Relaxed point defects in Mg2SiO4 (Pnma)

Each is one defect in a periodic cell, named by the atoms that it adds and removes. Nearby atoms may have rearranged, and its site needn't be the most stable one. Unless it was free, the lattice is the bulk crystal's, which may come from another functional.

One interstitial Cl atom (ClMg32O64Si16, charge -1), loosely relaxed in r2SCAN:
113
Lattice="0 -5.9745 -9.5042 0 5.9745 -9.5042 10.184 -5.9745 0" pbc="T T T"
O 1.635 -0.182 -17.684
Si 0.96 -1.504 -16.979
Mg 5.117 -2.995 -16.64
Si 9.241 -4.479 -16.29
O 8.539 -5.783 -15.582
O 8.539 -3.174 -15.582
O 0.55 1.495 -15.584
O 6.054 -1.489 -15.541
O 3.544 -3.147 -15.353
O 0.931 -1.524 -15.355
O 5.7 -4.478 -15.341
O 3.411 0.191 -15.303
Si 4.187 -4.479 -14.616
Mg 2.866 -1.517 -14.256
Mg 7.373 -4.479 -14.207
Mg 0.018 0.006 -14.246
Si 6.094 -1.485 -13.923
O 6.812 -6.187 -13.211
O 9.227 -4.48 -13.169
O 6.811 -2.77 -13.211
O 4.609 -1.459 -13.225
O 4.308 -4.478 -12.996
O 9.749 -7.58 -12.939
O 1.543 -0.019 -12.928
O 2.157 -2.427 -12.573
Si 1.039 -1.384 -12.165
Mg 7.951 -7.484 -11.867
Mg 5.07 -5.993 -11.89
Mg 5.072 -2.964 -11.889
Mg 7.951 -1.473 -11.868
Mg 5.106 0.004 -11.898
Mg 2.259 1.495 -11.878
Mg 2.36 -4.479 -11.786
Si 9.226 -4.479 -11.551
O 8.505 -5.791 -10.88
O 0.53 -4.479 -10.876
O 8.506 -3.167 -10.881
O 8.513 -9.158 -10.814
O 6.014 -7.478 -10.788
O 6.015 -1.478 -10.788
O 0.512 1.495 -10.778
O 5.652 -4.478 -10.58
O 3.436 0.198 -10.579
O 5.646 1.495 -10.575
O 3.436 2.793 -10.579
O 3.484 -5.774 -10.458
O 3.484 -3.181 -10.459
O 0.857 -1.413 -10.548
O 0.855 4.404 -10.548
Si 4.145 1.496 -9.866
Si 4.199 -4.477 -9.79
Mg 2.801 -7.477 -9.551
Mg 7.313 -4.479 -9.555
Mg 10.172 -8.944 -9.52
Mg 10.122 -5.957 -9.484
Mg 10.123 -3.002 -9.485
Mg 2.802 -1.479 -9.549
Mg 10.172 -0.015 -9.521
Mg 7.372 1.495 -9.48
Si 6.024 -7.472 -9.173
Si 6.025 -1.486 -9.173
O 6.756 -8.765 -8.463
O 6.721 -6.167 -8.477
O 9.012 -4.478 -8.546
O 6.722 -2.791 -8.477
O 6.758 -0.193 -8.463
O 9.253 -10.454 -8.406
O 4.537 -7.487 -8.446
O 4.539 -1.47 -8.446
O 4.176 1.495 -8.255
O 9.628 -7.444 -8.156
O 4.207 -4.478 -8.176
O 1.634 -2.802 -8.178
O 9.628 -1.514 -8.156
O 1.69 -0.212 -8.206
O 1.689 3.201 -8.207
Si 0.959 -1.479 -7.473
Mg 2.269 -4.48 -7.163
Mg 2.253 1.495 -7.184
Mg 7.88 -7.498 -7.123
Mg 5.093 -5.988 -7.112
Mg 5.093 -2.968 -7.111
Mg 7.882 -1.46 -7.122
Mg 5.118 0.012 -7.135
Si 9.005 -4.479 -6.937
O 0.347 1.494 -6.516
O 8.366 -5.769 -6.134
O 8.368 -3.189 -6.134
O 6.057 -1.494 -6.037
O 5.609 -4.479 -5.795
O 3.411 -3.175 -5.798
O 0.93 -1.46 -5.849
O 3.545 0.164 -5.849
Si 4.11 -4.479 -5.091
Mg 10.003 -5.973 -4.889
Mg 10.007 -2.986 -4.888
Mg 2.868 -1.466 -4.752
Mg 7.305 -4.478 -4.718
Mg 0.018 -2.991 -4.743
Si 6.095 -1.497 -4.419
Cl 1.557 1.491 -4.415
O 6.796 -6.164 -3.697
O 9.085 -4.479 -3.673
O 6.796 -2.793 -3.697
O 4.611 -1.524 -3.722
O 4.172 -4.479 -3.477
O 9.752 -7.352 -3.435
O 1.539 -2.967 -3.422
O 2.162 -0.561 -3.065
Si 1.041 -1.601 -2.66
Mg 5.106 -2.987 -2.394
Si 9.199 -4.479 -2.06
O 8.512 -5.774 -1.31

One interstitial Cl atom (ClMg32O64Si16, charge +1), relaxed in r2SCAN:
113
Lattice="0 -5.9745 -9.5042 0 5.9745 -9.5042 10.184 -5.9745 0" pbc="T T T"
O 1.647 -0.233 -17.726
Si 0.929 -1.517 -16.989
Mg 5.121 -2.972 -16.633
Si 9.193 -4.582 -16.336
O 8.328 -3.267 -15.767
O 0.518 1.391 -15.685
O 8.479 -5.826 -15.578
O 6.026 -1.474 -15.508
O 0.901 -1.499 -15.371
O 5.661 -4.462 -15.298
O 3.456 -3.131 -15.323
O 3.4 0.169 -15.335
Si 4.16 -4.42 -14.606
Mg 2.783 -1.496 -14.299
Mg 10.09 -6.037 -14.239
Mg 7.32 -4.56 -14.129
Si 5.999 -1.509 -13.886
O 6.736 -6.217 -13.173
O 6.622 -2.844 -13.158
O 4.495 -1.463 -13.192
O 9.155 -4.696 -13.108
O 4.14 -4.484 -12.99
O 9.618 -7.517 -12.914
O 1.665 -2.781 -12.943
O 1.619 -0.179 -12.946
Si 0.938 -1.495 -12.223
Mg 5.09 -5.974 -11.876
Mg 2.266 -4.451 -11.907
Mg 5.037 -2.978 -11.868
Mg 5.074 0.004 -11.873
Mg 7.898 -7.475 -11.811
Mg 2.264 1.446 -11.825
Mg 7.825 -1.48 -11.745
Si 9.193 -4.54 -11.521
O 8.505 -3.199 -10.85
O 8.518 -9.153 -10.807
O 5.994 -7.463 -10.775
O 0.536 -4.489 -10.827
O 5.983 -1.488 -10.753
O 0.517 1.479 -10.821
O 8.496 -5.812 -10.737
O 3.422 -5.784 -10.558
O 5.628 -4.478 -10.558
O 3.412 -3.188 -10.558
O 0.927 -1.495 -10.605
O 3.434 0.196 -10.551
O 5.634 1.493 -10.561
O 0.936 4.492 -10.58
O 3.423 2.786 -10.544
Si 4.134 -4.486 -9.856
Si 4.145 1.495 -9.836
Mg 2.825 -1.486 -9.572
Mg 10.172 -8.956 -9.499
Mg 2.814 -7.484 -9.525
Mg 10.174 -5.964 -9.493
Mg 7.354 -4.478 -9.466
Mg 10.166 -2.996 -9.521
Mg 10.162 -0.014 -9.52
Mg 7.348 1.508 -9.481
Si 6.016 -7.452 -9.163
Si 6.018 -1.485 -9.138
O 6.748 -8.739 -8.461
O 9.227 -10.482 -8.432
O 4.528 -7.457 -8.436
O 6.716 -6.147 -8.44
O 9.237 -4.456 -8.401
O 6.735 -2.789 -8.44
O 4.523 -1.493 -8.423
O 6.735 -0.189 -8.434
O 1.69 -0.157 -8.257
O 4.148 -4.476 -8.232
O 1.672 -2.796 -8.183
O 9.614 -1.497 -8.192
O 4.184 1.508 -8.224
O 1.64 3.164 -8.196
O 9.673 -7.452 -8.117
Si 1.029 -1.443 -7.508
Mg 2.3 -4.579 -7.315
Mg 7.873 -7.353 -7.162
Mg 2.289 1.518 -7.185
Mg 5.072 -5.979 -7.109
Mg 5.099 -2.993 -7.148
Mg 7.885 -1.521 -7.105
Mg 5.103 0.024 -7.117
Si 9.218 -4.432 -6.787
O 8.49 -5.716 -6.087
O 8.517 -3.143 -6.058
O 0.543 1.514 -6.089
O 5.973 -1.513 -6.006
O 1.184 -1.381 -5.897
O 5.548 -4.425 -5.79
O 3.455 0.272 -5.843
O 3.176 -3.255 -5.689
Si 4.063 -4.513 -5.07
Mg 1.169 -3.198 -5.095
Cl 9.04 -8.303 -4.816
Mg 2.933 -1.256 -4.754
Mg 0.046 0.047 -4.783
Mg 7.35 -4.499 -4.706
Mg 10.17 -2.989 -4.741
Si 6.041 -1.536 -4.389
O 6.74 -6.197 -3.673
O 6.733 -2.835 -3.68
O 4.54 -1.511 -3.681
O 9.254 -4.484 -3.645
O 4.116 -4.505 -3.459
O 1.694 -0.188 -3.431
O 9.626 -7.29 -3.276
O 1.702 -2.776 -3.326
Si 1.001 -1.466 -2.675
Mg 5.071 -2.997 -2.363
Si 9.215 -4.477 -2.026
O 8.495 -5.767 -1.301

One interstitial Cl atom (ClMg32O64Si16, charge +3), relaxed in r2SCAN:
113
Lattice="0 -5.9745 -9.5042 0 5.9745 -9.5042 10.184 -5.9745 0" pbc="T T T"
O 1.696 -0.199 -17.729
Si 0.993 -1.484 -17.005
Mg 5.139 -3 -16.653
Si 9.241 -4.5 -16.292
O 8.564 -5.816 -15.564
O 8.527 -3.208 -15.572
O 0.567 1.494 -15.597
O 6.031 -1.505 -15.519
O 1.065 -1.364 -15.382
O 5.649 -4.495 -15.298
O 3.494 -3.156 -15.305
O 3.438 0.243 -15.338
Si 4.155 -4.498 -14.59
Mg 2.914 -1.365 -14.335
Mg 0.062 0.052 -14.255
Mg 0.012 2.97 -14.262
Mg 7.4 -4.487 -14.199
Cl 1.105 -3.593 -14.242
Si 6.039 -1.566 -13.901
O 6.774 -6.157 -13.178
O 6.734 -2.858 -13.185
O 4.539 -1.525 -13.203
O 9.281 -4.481 -13.145
O 4.133 -4.515 -12.977
O 1.707 -0.179 -12.943
O 9.645 -7.357 -12.835
O 1.79 -2.737 -12.79
Si 0.959 -1.395 -12.171
Mg 5.107 -5.984 -11.883
Mg 5.077 -3.012 -11.87
Mg 5.091 -0.03 -11.883
Mg 2.31 1.517 -11.899
Mg 2.321 -4.607 -11.808
Mg 7.887 -1.527 -11.811
Mg 7.863 -7.361 -11.663
Si 9.251 -4.462 -11.528
O 0.522 -4.501 -10.876
O 8.518 -9.153 -10.84
O 6.025 -7.478 -10.771
O 8.534 -5.739 -10.781
O 8.55 -3.167 -10.813
O 6.006 -1.516 -10.787
O 8.502 0.157 -10.77
O 0.572 1.486 -10.831
O 5.65 -4.498 -10.561
O 0.951 -1.487 -10.579
O 3.447 0.182 -10.568
O 5.663 1.484 -10.58
O 3.451 2.779 -10.562
O 0.955 4.464 -10.593
O 3.461 -5.807 -10.548
O 3.428 -3.219 -10.55
Si 4.17 1.475 -9.867
Si 4.164 -4.499 -9.831
Mg 2.854 -7.488 -9.557
Mg 7.364 -4.476 -9.477
Mg 0.004 -3.002 -9.501
Mg 2.833 -1.514 -9.534
Mg 0.012 0.004 -9.488
Mg 0.008 2.984 -9.505
Mg 0.002 5.957 -9.504
Mg 7.356 1.481 -9.441
Si 6.036 -1.503 -9.176
Si 6.047 -7.47 -9.147
O 6.757 -2.793 -8.465
O 4.546 -1.499 -8.453
O 6.749 -0.203 -8.459
O 9.257 -10.474 -8.405
O 6.767 -8.772 -8.449
O 4.552 -7.481 -8.442
O 6.761 -6.174 -8.443
O 9.252 -4.488 -8.429
O 9.637 -7.473 -8.183
O 4.181 -4.486 -8.223
O 1.654 -2.812 -8.193
O 9.669 -1.501 -8.171
O 1.672 -0.226 -8.204
O 4.205 1.481 -8.247
O 1.677 3.151 -8.149
Si 0.954 -1.514 -7.479
Mg 2.377 1.415 -7.307
Mg 2.298 -4.469 -7.192
Mg 7.9 -1.45 -7.187
Mg 7.912 -7.513 -7.111
Mg 5.093 -5.977 -7.134
Mg 5.107 -2.98 -7.141
Mg 5.11 -0.013 -7.142
Si 9.165 -4.483 -6.838
O 8.472 -3.185 -6.169
O 0.569 1.395 -6.219
O 8.52 -5.777 -6.075
O 6.053 -1.469 -6.043
O 0.917 -1.491 -5.857
O 5.634 -4.47 -5.823
O 3.442 -3.146 -5.82
O 3.423 0.21 -5.827
Si 4.138 -4.44 -5.108
Mg 7.235 -4.73 -4.757
Mg 2.83 -1.495 -4.805
Mg 10.091 -6.066 -4.736
Mg 8.905 -2.746 -4.38
Si 6.092 -1.466 -4.432
O 6.958 -2.742 -3.804
O 6.749 -6.255 -3.665
O 4.611 -1.545 -3.709
O 9.065 -4.577 -3.622
O 4.202 -4.473 -3.492
O 9.632 -7.5 -3.402
O 1.678 -2.8 -3.434
O 1.655 -0.22 -3.425
Si 0.952 -1.525 -2.703
Mg 5.094 -2.994 -2.359
Si 9.175 -4.528 -1.992

One interstitial Cl atom (ClMg32O64Si16, atomic moments summing to 0.9 μB), loosely relaxed in r2SCAN:
113
Lattice="0 -5.9745 -9.5042 0 5.9745 -9.5042 10.184 -5.9745 0" pbc="T T T"
O 1.669 -0.2 -17.664
Si 0.956 -1.506 -16.976
Mg 5.121 -3.005 -16.631
Si 9.163 -4.632 -16.369
O 8.032 -3.529 -15.96
O 8.579 -5.937 -15.579
O 0.456 1.513 -15.635
O 5.951 -1.499 -15.511
O 0.936 -1.502 -15.358
O 5.598 -4.518 -15.299
O 3.418 -3.175 -15.312
O 3.393 0.202 -15.309
Si 4.108 -4.476 -14.598
Mg 10.139 -6.034 -14.265
Mg 2.798 -1.495 -14.302
Mg 7.3 -4.517 -14.219
Si 5.98 -1.535 -13.886
O 6.775 -6.189 -13.201
O 9.324 -4.499 -13.161
O 6.564 -2.891 -13.155
O 4.479 -1.462 -13.174
O 4.125 -4.484 -12.98
O 9.631 -7.478 -12.924
O 1.658 -2.78 -12.934
O 1.639 -0.176 -12.936
Si 0.946 -1.485 -12.221
Mg 5.084 -5.958 -11.895
Mg 2.287 -4.448 -11.91
Mg 5.028 -2.979 -11.859
Mg 5.087 0 -11.875
Mg 2.305 1.466 -11.855
Mg 7.911 -7.47 -11.833
Mg 7.891 -1.458 -11.772
Si 9.255 -4.481 -11.539
O 0.547 -4.51 -10.853
O 8.548 -9.135 -10.821
O 5.993 -7.444 -10.807
O 8.534 -5.774 -10.824
O 8.538 -3.179 -10.843
O 6.004 -1.493 -10.755
O 0.565 1.492 -10.815
O 5.63 -4.469 -10.554
O 0.929 -1.491 -10.601
O 5.645 1.484 -10.568
O 3.441 -5.786 -10.544
O 3.414 -3.188 -10.547
O 3.436 0.192 -10.548
O 3.453 2.79 -10.54
O 1.075 4.489 -10.516
Si 4.137 -4.486 -9.84
Si 4.158 1.489 -9.84
Mg 2.845 -7.474 -9.495
Mg 7.369 -4.465 -9.483
Mg 0.012 -3.005 -9.501
Mg 2.815 -1.492 -9.538
Mg 0.003 0.002 -9.484
Mg 7.365 1.498 -9.474
Mg 0.041 2.986 -9.514
Si 6.002 -7.446 -9.194
Si 6.032 -1.492 -9.141
O 9.291 -10.536 -8.467
O 6.715 -8.745 -8.527
O 6.721 -6.153 -8.478
O 4.531 -7.456 -8.435
O 9.273 -4.444 -8.423
O 6.745 -2.796 -8.439
O 4.533 -1.502 -8.432
O 6.741 -0.196 -8.427
O 4.154 -4.479 -8.221
O 1.671 -2.803 -8.196
O 9.652 -1.507 -8.21
O 1.665 -0.199 -8.195
O 4.177 1.486 -8.226
O 1.671 3.165 -8.163
O 9.652 -7.488 -8.122
Si 0.993 -1.502 -7.458
Mg 7.846 -7.393 -7.194
Mg 2.271 -4.496 -7.193
Mg 2.273 1.487 -7.162
Mg 5.069 -5.979 -7.111
Mg 5.074 -2.996 -7.115
Mg 7.904 -1.537 -7.121
Mg 5.08 -0.007 -7.112
Si 9.219 -4.416 -6.803
O 8.382 -5.637 -6.169
O 8.575 -3.101 -6.07
O 0.529 1.467 -6.071
O 6.008 -1.513 -6.021
O 5.607 -4.479 -5.792
O 3.379 -3.19 -5.783
O 1.088 -1.5 -5.84
O 3.407 0.208 -5.827
Si 4.11 -4.485 -5.086
Cl 8.689 -8.011 -5.019
Mg 2.889 -1.435 -4.787
Mg 7.354 -4.511 -4.725
Mg 0.45 -3.163 -4.703
Mg 10.176 -2.989 -4.744
Mg 0.065 0.009 -4.716
Si 6.065 -1.514 -4.405
O 6.726 -6.219 -3.673
O 9.239 -4.48 -3.653
O 6.758 -2.816 -3.691
O 4.567 -1.493 -3.699
O 4.145 -4.482 -3.47
O 1.802 -0.177 -3.425
O 1.747 -2.75 -3.332
O 9.741 -7.206 -3.087
Si 1.093 -1.414 -2.62
Mg 5.089 -2.989 -2.377
Si 9.217 -4.484 -2.031
O 8.465 -5.735 -1.28
Mg 0.026 -0.024 -0.027

One interstitial Cl atom (ClMg32O64Si16, charge +2, atomic moments summing to 0.9 μB), relaxed in r2SCAN:
113
Lattice="0 -5.9745 -9.5042 0 5.9745 -9.5042 10.184 -5.9745 0" pbc="T T T"
Si 0.995 -1.478 -17.011
Mg 5.138 -3.001 -16.644
Si 9.245 -4.499 -16.286
O 8.568 -5.817 -15.56
O 8.526 -3.209 -15.568
O 0.569 1.499 -15.592
O 6.036 -1.503 -15.515
O 1.06 -1.345 -15.391
O 5.663 -4.503 -15.309
O 3.513 -3.147 -15.323
O 3.439 0.241 -15.339
Si 4.166 -4.486 -14.606
Mg 2.91 -1.381 -14.344
Mg 0.066 0.054 -14.255
Mg 0.013 2.972 -14.26
Mg 7.395 -4.489 -14.204
Cl 1.103 -3.591 -14.24
Si 6.034 -1.569 -13.898
O 6.778 -6.159 -13.173
O 6.731 -2.859 -13.182
O 4.535 -1.524 -13.199
O 6.743 -0.284 -13.163
O 9.278 -4.483 -13.14
O 4.139 -4.511 -12.989
O 1.706 -0.172 -12.946
O 9.65 -7.362 -12.834
O 1.804 -2.728 -12.782
Si 0.969 -1.393 -12.174
Mg 5.104 -5.982 -11.886
Mg 5.073 -3.013 -11.869
Mg 5.087 -0.032 -11.882
Mg 2.302 1.522 -11.903
Mg 2.314 -4.605 -11.819
Mg 7.891 -1.528 -11.813
Mg 7.865 -7.361 -11.666
Si 9.25 -4.463 -11.522
O 0.516 -4.5 -10.875
O 8.514 -9.154 -10.836
O 6.026 -7.479 -10.767
O 8.532 -5.742 -10.778
O 8.546 -3.168 -10.809
O 6.005 -1.517 -10.781
O 8.498 0.155 -10.76
O 0.57 1.486 -10.823
O 3.458 -5.807 -10.557
O 5.649 -4.5 -10.565
O 3.426 -3.219 -10.552
O 0.952 -1.481 -10.581
O 3.445 0.183 -10.573
O 5.662 1.483 -10.582
O 3.451 2.779 -10.566
O 0.951 4.463 -10.603
Si 4.167 1.475 -9.869
Si 4.163 -4.5 -9.838
Mg 2.848 -7.486 -9.557
Mg 7.362 -4.473 -9.48
Mg 0.005 -3.001 -9.503
Mg 2.836 -1.515 -9.531
Mg 0.013 0.006 -9.488
Mg 0.011 2.986 -9.505
Mg 0.004 5.958 -9.507
Mg 7.354 1.477 -9.436
Si 6.035 -1.503 -9.169
Si 6.045 -7.471 -9.143
O 6.758 -2.793 -8.458
O 6.75 -0.203 -8.454
O 9.257 -10.472 -8.4
O 6.766 -8.772 -8.446
O 4.55 -7.481 -8.44
O 6.76 -6.174 -8.441
O 9.248 -4.488 -8.426
O 4.545 -1.498 -8.446
O 4.202 1.481 -8.251
O 9.638 -7.47 -8.186
O 1.693 -6.165 -8.234
O 4.181 -4.489 -8.227
O 1.656 -2.808 -8.196
O 9.669 -1.499 -8.175
O 1.674 -0.221 -8.203
O 1.679 3.159 -8.158
Si 0.955 -1.511 -7.48
Mg 2.373 1.431 -7.293
Mg 2.293 -4.469 -7.193
Mg 7.903 -1.45 -7.185
Mg 7.914 -7.515 -7.107
Mg 5.091 -5.979 -7.133
Mg 5.107 -2.981 -7.141
Mg 5.11 -0.012 -7.136
Si 9.167 -4.491 -6.833
O 8.474 -3.19 -6.165
O 0.564 1.378 -6.221
O 8.51 -5.783 -6.073
O 6.057 -1.473 -6.038
O 0.916 -1.493 -5.859
O 5.637 -4.472 -5.825
O 3.445 -3.145 -5.822
O 3.427 0.215 -5.829
Si 4.14 -4.442 -5.111
Mg 7.236 -4.737 -4.753
Mg 2.827 -1.488 -4.798
Mg 10.101 -6.057 -4.729
Mg 8.917 -2.761 -4.375
Si 6.096 -1.467 -4.428
O 6.963 -2.743 -3.801
O 4.615 -1.547 -3.706
O 9.043 -4.586 -3.615
O 4.205 -4.474 -3.495
O 9.631 -7.502 -3.409
O 1.676 -2.807 -3.443
O 1.654 -0.223 -3.43
Si 0.955 -1.528 -2.715
Mg 5.093 -2.994 -2.359
Si 9.167 -4.532 -1.991
